Relaxed structures from a DFT study of these cases:
- the A step (close-packed, with a square microfacet) on the N-ended (111) surface of TiN (Fm-3m); unreconstructed, one layer high, from the vicinal (223) surface with terraces 12.0 Å wide
- the (223) surface of TiN (Fm-3m); unreconstructed, vicinal to N-ended (111)

They can include metastable forms, forms that only their symmetry keeps from distorting, and reference structures, such as a clean host or a free molecule. Many lattices were held, and may come from another functional.

A slab (37 N and 33 Ti atoms), relaxed in PBEsol:
70
Lattice="2.9776 0 0 0 12.2768 0 0 0 30.4" pbc="T T F"
N 1.489 9.552 6.276
N 0 12.197 6.678
Ti 0 8.742 7.126
N 1.489 2.469 7.209
Ti 1.489 11.212 7.301
N 0 5.025 7.745
Ti 0 1.45 7.814
N 1.489 7.58 8.166
Ti 1.489 3.963 8.347
N 0 10.074 8.588
Ti 0 6.432 8.949
N 1.489 0.324 9.09
N 0 2.875 9.607
Ti 1.489 9.005 9.686
N 1.489 5.421 10.117
Ti 0 11.528 10.066
Ti 1.489 1.791 10.574
N 0 7.928 10.639
Ti 0 4.332 11.112
N 1.489 10.48 11.128
N 0 0.718 11.598
Ti 1.489 6.883 11.644
N 1.489 3.239 12.109
Ti 0 9.411 12.164
N 0 5.776 12.65
Ti 1.489 11.922 12.629
Ti 0 2.174 13.138
N 1.489 8.312 13.183
Ti 1.489 4.678 13.651
N 0 10.842 13.685
N 1.489 1.08 14.171
Ti 0 7.209 14.189
N 0 3.61 14.684
Ti 1.489 9.749 14.708
Ti 0 0 15.2
N 1.489 6.138 15.2
Ti 1.489 2.527 15.692
N 0 8.667 15.716
Ti 0 5.067 16.211
N 1.489 11.197 16.229
N 0 1.435 16.715
Ti 1.489 7.598 16.749
N 1.489 3.965 17.217
Ti 0 10.102 17.262
Ti 1.489 0.355 17.771
N 0 6.501 17.75
Ti 0 2.866 18.236
N 1.489 9.038 18.291
Ti 1.489 5.393 18.756
N 0 11.559 18.802
N 1.489 1.796 19.272
Ti 0 7.945 19.288
N 0 4.349 19.761
Ti 1.489 10.486 19.826
Ti 0 0.749 20.334
N 1.489 6.856 20.283
Ti 1.489 3.272 20.714
N 0 9.402 20.793
N 1.489 11.953 21.31
Ti 0 5.844 21.451
N 0 2.203 21.812
Ti 1.489 8.314 22.053
N 1.489 4.697 22.234
Ti 0 10.827 22.586
N 0 7.252 22.655
Ti 1.489 1.065 23.099
N 1.489 9.807 23.191
Ti 0 3.534 23.274
N 0 0.08 23.722
N 1.489 2.725 24.124

A slab (27 N and 23 Ti atoms), relaxed in PBEsol:
50
Lattice="2.9776 0 0 0 12.2768 0 0 0 25.3" pbc="T T F"
N 0 9.911 6.285
N 1.489 0.275 6.685
Ti 1.489 9.099 7.136
N 0 2.824 7.21
Ti 0 11.567 7.309
N 1.489 5.388 7.743
Ti 1.489 1.806 7.817
N 0 7.944 8.172
Ti 0 4.325 8.341
N 1.489 10.43 8.599
Ti 1.489 6.792 8.957
N 0 0.673 9.099
N 1.489 3.232 9.604
Ti 0 9.358 9.7
N 0 5.782 10.114
Ti 1.489 11.888 10.07
Ti 0 2.162 10.576
N 1.489 8.285 10.645
Ti 1.489 4.701 11.107
N 0 10.84 11.136
N 1.489 1.068 11.587
Ti 0 7.25 11.658
N 0 3.6 12.091
Ti 1.489 9.752 12.187
Ti 0 0 12.65
N 1.489 6.138 12.65
Ti 1.489 2.525 13.113
N 0 8.677 13.209
Ti 0 5.026 13.642
N 1.489 11.209 13.713
N 0 1.437 14.164
Ti 1.489 7.576 14.193
N 1.489 3.992 14.655
Ti 0 10.115 14.724
Ti 1.489 0.389 15.23
N 0 6.495 15.186
Ti 0 2.919 15.6
N 1.489 9.044 15.696
N 0 11.603 16.201
Ti 1.489 5.485 16.343
N 1.489 1.847 16.701
Ti 0 7.952 16.959
N 0 4.333 17.128
Ti 1.489 10.47 17.483
N 1.489 6.889 17.557
Ti 0 0.71 17.991
N 0 9.453 18.09
Ti 1.489 3.177 18.164
N 1.489 12.002 18.615
N 0 2.365 19.015

A slab (36 N and 34 Ti atoms), relaxed in PBEsol:
70
Lattice="2.9776 0 0 0 12.2768 0 0 0 29.9" pbc="T T F"
N 0.744 10.901 6.195
N 2.233 1.236 6.672
Ti 0.744 7.403 6.783
Ti 2.233 10.067 6.989
N 0.744 3.8 7.231
Ti 0.744 0.247 7.3
N 2.233 6.381 7.562
Ti 2.233 2.746 7.827
N 0.744 8.814 8.08
Ti 0.744 5.184 8.495
N 2.233 11.354 8.565
N 0.744 1.612 9.068
Ti 2.233 7.782 9.19
N 2.233 4.152 9.594
Ti 0.744 10.245 9.584
Ti 2.233 0.517 10.053
N 0.744 6.667 10.134
Ti 0.744 3.074 10.581
N 2.233 9.224 10.651
Ti 2.233 5.62 11.149
N 0.744 11.74 11.101
N 2.233 1.974 11.588
Ti 0.744 8.134 11.653
N 0.744 4.506 12.129
Ti 2.233 10.671 12.13
Ti 0.744 0.918 12.642
N 2.233 7.05 12.681
Ti 2.233 3.417 13.137
N 0.744 9.583 13.18
Ti 0.744 5.939 13.674
N 2.233 12.092 13.661
N 0.744 2.343 14.178
Ti 2.233 8.486 14.205
N 2.233 4.869 14.69
Ti 0.744 11.027 14.711
Ti 2.233 1.249 15.189
N 0.744 7.408 15.21
Ti 0.744 3.79 15.695
N 2.233 9.933 15.722
N 0.744 0.184 16.239
Ti 2.233 6.338 16.226
N 2.233 2.694 16.72
Ti 0.744 8.86 16.763
N 0.744 5.227 17.219
Ti 2.233 11.359 17.258
Ti 0.744 1.606 17.77
N 2.233 7.771 17.771
Ti 2.233 4.143 18.247
N 0.744 10.303 18.312
N 2.233 0.537 18.799
Ti 0.744 6.656 18.751
N 0.744 3.052 19.249
Ti 2.233 9.203 19.319
N 2.233 5.609 19.766
Ti 0.744 11.759 19.847
Ti 2.233 2.031 20.316
N 0.744 8.125 20.306
Ti 0.744 4.495 20.71
N 2.233 10.665 20.832
N 0.744 0.923 21.335
Ti 2.233 7.093 21.405
N 2.233 3.463 21.82
Ti 0.744 9.531 22.073
N 0.744 5.896 22.338
Ti 2.233 12.03 22.6
N 2.233 8.476 22.669
Ti 0.744 2.209 22.911
Ti 2.233 4.874 23.117
N 0.744 11.041 23.228
N 2.233 1.375 23.705

A slab (26 N and 24 Ti atoms), relaxed in PBEsol:
50
Lattice="2.9776 0 0 0 12.2768 0 0 0 24.8" pbc="T T F"
N 2.233 11.251 6.201
N 0.744 1.586 6.67
Ti 2.233 7.765 6.791
Ti 0.744 10.42 6.998
N 2.233 4.159 7.225
Ti 2.233 0.598 7.304
N 0.744 6.75 7.57
Ti 0.744 3.098 7.821
N 2.233 9.172 8.095
Ti 2.233 5.532 8.495
N 0.744 11.708 8.571
N 2.233 1.968 9.064
Ti 0.744 8.146 9.207
N 0.744 4.512 9.584
Ti 2.233 10.617 9.602
Ti 0.744 0.874 10.059
N 2.233 7.039 10.142
Ti 2.233 3.439 10.564
N 0.744 9.584 10.662
Ti 0.744 5.991 11.149
N 2.233 12.095 11.113
N 0.744 2.325 11.579
Ti 2.233 8.501 11.693
N 2.233 4.863 12.105
Ti 0.744 11.024 12.149
Ti 2.233 1.253 12.651
N 0.744 7.414 12.695
Ti 0.744 3.776 13.107
N 2.233 9.951 13.221
N 0.744 0.182 13.687
Ti 2.233 6.286 13.651
N 2.233 2.693 14.138
Ti 0.744 8.838 14.236
N 0.744 5.238 14.658
Ti 2.233 11.402 14.741
Ti 0.744 1.66 15.198
N 2.233 7.765 15.216
Ti 2.233 4.131 15.593
N 0.744 10.309 15.736
N 2.233 0.569 16.229
Ti 0.744 6.744 16.305
N 0.744 3.105 16.705
Ti 2.233 9.179 16.979
N 2.233 5.527 17.23
Ti 0.744 11.679 17.496
N 0.744 8.118 17.575
Ti 2.233 1.857 17.802
Ti 0.744 4.512 18.009
N 2.233 10.69 18.13
N 0.744 1.025 18.599
